Relaxed structures from a DFT study of B on Si's site next to Ge on Si's site in Si3N4 (P63/m)

They can include metastable forms, forms that only their symmetry keeps from distorting, and reference structures, such as a clean host or a free molecule. Many lattices were held, and may come from another functional. Learned potentials proposed many of the starting structures, and made any amorphous part.

A supercell with the defect (1 B, 1 Ge, 96 N and 70 Si atoms, charge -1), relaxed in r2SCAN:
168
Lattice="0 -13.173 0 11.4082 -6.5865 0 -3.8027 6.5865 11.6245" pbc="T T T"
N 8.64 -15.356 0.723
B 5.42 -14.687 0.725
Ge 2.547 -14.32 0.723
Si 10.028 -14.335 0.723
N 5.19 -13.067 0.725
N 1.386 -11.197 0.725
N 8.994 -11.198 0.723
Si -0.204 -10.501 0.724
Si 7.4 -10.51 0.724
N 0.009 -8.783 0.726
N 4.829 -8.75 0.732
N 7.614 -8.789 0.725
Si 1.601 -8.107 0.732
Si 9.205 -8.104 0.72
Si 6.238 -7.74 0.731
N 1.426 -6.381 0.729
N 9.014 -6.376 0.723
N 5.186 -4.683 0.729
Si 3.659 -3.883 0.729
N 1.018 -2.205 0.722
N 4.005 -2.211 0.725
Si 7.76 -15.809 2.146
N 6.199 -15.098 2.08
Si 5.186 -12.073 2.141
N 10.4 -17.591 2.179
N 10.004 -13.378 2.171
Si 9.828 -11.655 2.174
Si 2.223 -11.623 2.192
N 3.824 -10.977 2.17
N 6.588 -11.019 2.168
Si 4.027 -9.266 2.184
N 2.435 -8.562 2.189
N 10.04 -8.554 2.176
N 6.219 -6.798 2.19
Si 1.404 -5.423 2.178
Si 8.982 -5.418 2.177
Si 6.023 -5.072 2.181
N 0.01 -4.395 2.186
N 2.798 -4.394 2.169
N 7.604 -4.376 2.18
Si 0.222 -2.675 2.176
N 2.392 -13.329 2.26
N 8.602 -15.339 3.61
Si 5.395 -14.693 3.551
Si 10.01 -14.33 3.617
N 5.209 -12.969 3.626
N 1.382 -11.171 3.645
N 8.984 -11.203 3.624
Si -0.212 -10.493 3.633
Si 7.392 -10.51 3.619
N -0.007 -8.775 3.632
N 4.823 -8.759 3.643
N 7.609 -8.791 3.632
Si 1.591 -8.106 3.642
Si 9.2 -8.107 3.627
Si 6.232 -7.747 3.639
N 1.425 -6.378 3.633
N 9.014 -6.38 3.63
N 5.175 -4.623 3.632
Si 3.594 -3.903 3.628
N 1.018 -2.174 3.64
N 3.794 -2.19 3.634
Si 2.42 -1.147 3.659
N 6.216 -1.973 5.045
Si 5.182 -12.023 5.068
Si 2.21 -11.645 5.094
N 3.803 -10.975 5.087
N 6.586 -11 5.077
Si 4.009 -9.258 5.095
N 2.423 -8.554 5.103
N -1.416 -6.791 5.07
N 6.198 -6.794 5.091
Si 1.387 -5.434 5.09
Si 8.985 -5.431 5.084
Si -1.591 -5.067 5.076
Si 6.012 -5.067 5.084
N 0.001 -4.394 5.088
N 2.786 -4.41 5.085
N 7.603 -4.392 5.083
Si 0.21 -2.676 5.087
Si 7.801 -2.671 5.06
N -1.375 -1.969 5.086
N 2.382 -0.198 5.109
N -1.019 2.175 5.087
N 8.614 -15.349 6.518
N 5.213 -12.968 6.527
N 1.372 -11.198 6.548
N 8.98 -11.196 6.527
Si -0.213 -10.496 6.543
Si 7.392 -10.499 6.53
N -0.007 -8.78 6.537
N 7.602 -8.781 6.538
Si 9.195 -8.106 6.54
Si -1.391 -7.742 6.518
Si 6.218 -7.742 6.545
N 1.41 -6.381 6.546
N 9.017 -6.38 6.54
N 5.175 -4.618 6.539
Si 3.59 -3.912 6.54
N 1.016 -2.176 6.544
N 3.798 -2.195 6.538
Si 5.393 -1.521 6.506
Si 2.418 -1.154 6.55
N 4.813 -8.758 6.552
Si 1.588 -8.107 6.567
Si 5.182 -12.02 7.983
N 3.802 -10.978 7.99
N 6.587 -10.998 7.985
Si 3.999 -9.256 8.011
N 2.414 -8.559 8.029
N -1.424 -6.786 7.961
N 6.193 -6.792 7.996
Si 1.381 -5.437 8.005
Si -1.593 -5.061 7.981
Si 6.013 -5.068 7.992
N 0 -4.391 7.993
N 2.784 -4.415 7.994
N 7.605 -4.393 7.986
Si 0.21 -2.675 7.997
Si 7.812 -2.674 7.977
N -1.376 -1.968 7.994
N 6.226 -1.97 7.97
N 2.395 -0.205 8
Si -2.418 1.156 7.996
Si 2.209 1.521 8
N -1.018 2.178 7.997
Si 7.394 -10.492 9.439
N -0.009 -8.776 9.442
N 7.599 -8.775 9.444
Si -1.384 -7.735 9.411
N 1.406 -6.383 9.448
N -2.421 -4.585 9.429
N 5.181 -4.619 9.445
N 1.022 -2.174 9.447
N 3.806 -2.206 9.443
Si 5.397 -1.521 9.433
Si 2.43 -1.16 9.449
N 5.212 0.206 9.439
N -2.787 4.412 9.427
N 4.8 -8.752 9.461
Si 1.592 -8.106 9.523
Si 6.208 -7.743 9.451
Si 3.589 -3.925 9.453
Si -2.211 -1.519 9.451
N -2.379 0.209 9.452
N 1.373 1.966 9.451
Si -0.208 2.684 9.455
N -1.412 -6.743 10.81
Si 5.18 -12.006 10.893
N 3.803 -10.962 10.893
N 6.597 -11.004 10.893
Si 3.957 -9.222 10.925
N 6.202 -6.791 10.899
Si 1.384 -5.487 10.932
Si 6.024 -5.068 10.896
Si -1.58 -5.038 10.883
N 0.021 -4.392 10.91
N 2.786 -4.433 10.905
N 7.615 -4.394 10.889
Si 0.224 -2.681 10.905
Si 7.826 -2.674 10.891
N -1.367 -1.976 10.9
N 6.236 -1.968 10.887
N 2.416 -0.211 10.896
Si -2.4 1.165 10.906
Si 2.222 1.516 10.901
N -1.005 2.194 10.913
N 2.396 -8.512 10.994
